Relaxed structures from a DFT study of AlH(N(CH3)2) adsorbed on Al-terminated RuAl(100)

They can include metastable forms and reference structures, such as a clean host or a free molecule. Learned potentials proposed many of the starting structures, and made any amorphous part.

A slab (Al49C2H7NRu36), relaxed in rev-vdW-DF2 with the first 48 atoms held:
95
Lattice="10.7907 0 0 -4.1503 9.9606 0 0 0 25" pbc="T T F"
Al 0 0 6
Al 4.15 0.83 6
Al 8.3 1.66 6
Al 1.66 2.49 6
Al 5.81 3.32 6
Al -0.83 4.15 6
Al 3.32 4.98 6
Al 7.471 5.81 6
Al 0.83 6.64 6
Al 4.98 7.471 6
Al -1.66 8.3 6
Al 2.49 9.131 6
Ru 2.075 0.415 7.496
Ru 6.225 1.245 7.496
Ru -0.415 2.075 7.496
Ru 3.735 2.905 7.496
Ru 7.886 3.735 7.496
Ru 1.245 4.565 7.496
Ru 5.395 5.395 7.496
Ru -1.245 6.225 7.496
Ru 2.905 7.056 7.496
Ru 7.055 7.886 7.496
Ru 0.415 8.716 7.496
Ru 4.565 9.546 7.496
Al 0 0 8.993
Al 4.15 0.83 8.993
Al 8.3 1.66 8.993
Al 1.66 2.49 8.993
Al 5.81 3.32 8.993
Al -0.83 4.15 8.993
Al 3.32 4.98 8.993
Al 7.471 5.81 8.993
Al 0.83 6.64 8.993
Al 4.98 7.471 8.993
Al -1.66 8.3 8.993
Al 2.49 9.131 8.993
Ru 2.075 0.415 10.489
Ru 6.225 1.245 10.489
Ru -0.415 2.075 10.489
Ru 3.735 2.905 10.489
Ru 7.886 3.735 10.489
Ru 1.245 4.565 10.489
Ru 5.395 5.395 10.489
Ru -1.245 6.225 10.489
Ru 2.905 7.056 10.489
Ru 7.055 7.886 10.489
Ru 0.415 8.716 10.489
Ru 4.565 9.546 10.489
Al 0.01 0.001 11.966
Al 4.145 0.846 12
Al 8.291 1.654 11.967
Al 1.688 2.488 11.979
Al 5.797 3.315 11.995
Al -0.836 4.149 11.953
Al 3.332 4.956 11.992
Al 7.458 5.807 11.967
Al 0.828 6.663 11.963
Al 4.978 7.461 11.968
Al -1.656 8.31 11.971
Al 2.487 9.129 11.972
Ru 2.09 0.427 13.54
Ru 6.211 1.24 13.531
Ru -0.415 2.075 13.506
Ru 7.896 3.736 13.515
Ru 1.24 4.58 13.469
Ru 5.379 5.377 13.531
Ru -1.252 6.225 13.513
Ru 2.904 7.044 13.527
Ru 7.053 7.883 13.511
Ru 4.577 9.534 13.521
Ru 0.411 8.732 13.551
Ru 3.762 2.893 13.651
Al 0.014 0.002 14.78
Al 8.292 1.652 14.767
Al 1.623 2.532 14.796
Al -0.814 4.155 14.777
Al 7.454 5.805 14.782
Al 0.821 6.637 14.781
Al 4.985 7.445 14.793
Al -1.67 8.299 14.785
Al 2.5 9.132 14.776
Al 5.905 3.324 14.9
Al 3.264 5.016 14.914
Al 4.16 0.784 14.997
Al 3.871 3.104 16.626
H 5.601 3.341 16.635
N 4.08 1.124 16.976
H 1.982 0.843 17.207
H 6.19 1.168 17.229
C 2.924 0.549 17.692
C 5.299 0.765 17.728
H -1.174 9.403 17.692
H 1.248 9.625 17.794
H 2.902 0.895 18.741
H 5.261 1.167 18.757

A slab (Al49C2H7NRu36), relaxed in rev-vdW-DF2 with the first 48 atoms held:
95
Lattice="10.7907 0 0 -4.1503 9.9606 0 0 0 25" pbc="T T F"
Al 0 0 6
Al 4.15 0.83 6
Al 8.3 1.66 6
Al 1.66 2.49 6
Al 5.81 3.32 6
Al -0.83 4.15 6
Al 3.32 4.98 6
Al 7.471 5.81 6
Al 0.83 6.64 6
Al 4.98 7.471 6
Al -1.66 8.3 6
Al 2.49 9.131 6
Ru 2.075 0.415 7.496
Ru 6.225 1.245 7.496
Ru -0.415 2.075 7.496
Ru 3.735 2.905 7.496
Ru 7.886 3.735 7.496
Ru 1.245 4.565 7.496
Ru 5.395 5.395 7.496
Ru -1.245 6.225 7.496
Ru 2.905 7.056 7.496
Ru 7.055 7.886 7.496
Ru 0.415 8.716 7.496
Ru 4.565 9.546 7.496
Al 0 0 8.993
Al 4.15 0.83 8.993
Al 8.3 1.66 8.993
Al 1.66 2.49 8.993
Al 5.81 3.32 8.993
Al -0.83 4.15 8.993
Al 3.32 4.98 8.993
Al 7.471 5.81 8.993
Al 0.83 6.64 8.993
Al 4.98 7.471 8.993
Al -1.66 8.3 8.993
Al 2.49 9.131 8.993
Ru 2.075 0.415 10.489
Ru 6.225 1.245 10.489
Ru -0.415 2.075 10.489
Ru 3.735 2.905 10.489
Ru 7.886 3.735 10.489
Ru 1.245 4.565 10.489
Ru 5.395 5.395 10.489
Ru -1.245 6.225 10.489
Ru 2.905 7.056 10.489
Ru 7.055 7.886 10.489
Ru 0.415 8.716 10.489
Ru 4.565 9.546 10.489
Al 4.982 7.459 11.947
Al -0.002 0.023 11.954
Al 4.148 0.826 11.951
Al 8.298 1.688 11.993
Al 1.644 2.49 11.954
Al 5.841 3.323 11.981
Al -0.854 4.15 12.007
Al 3.317 4.984 11.953
Al 7.484 5.785 11.994
Al 0.829 6.635 11.961
Al -1.655 8.291 11.959
Al 2.489 9.13 11.953
Ru 2.074 0.411 13.523
Ru 6.229 1.249 13.505
Ru -0.432 2.109 13.526
Ru 3.717 2.898 13.485
Ru 1.257 4.567 13.534
Ru 5.406 5.383 13.5
Ru -1.242 6.2 13.536
Ru 2.919 7.059 13.518
Ru 7.049 7.911 13.493
Ru 0.419 8.719 13.507
Ru 4.571 9.523 13.497
Ru 7.893 3.739 13.993
Al -0.002 0.032 14.766
Al 4.153 0.824 14.774
Al 8.325 1.499 14.849
Al 1.659 2.475 14.766
Al 5.653 3.283 14.813
Al 3.328 4.986 14.775
Al 0.843 6.66 14.764
Al 4.985 7.449 14.779
Al -1.649 8.289 14.764
Al 2.484 9.132 14.776
Al 7.436 5.976 14.852
Al -0.636 4.194 15.015
Al 7.944 3.759 16.479
N -0.993 4.123 17.01
H -0.504 2.069 17.25
H -1.308 6.21 17.25
C -0.337 3.032 17.754
H 0.756 3.204 17.815
H 7.011 3.558 17.778
C -0.795 5.379 17.757
H 0.282 5.628 17.822
H -0.732 2.966 18.784
H -1.191 5.292 18.784
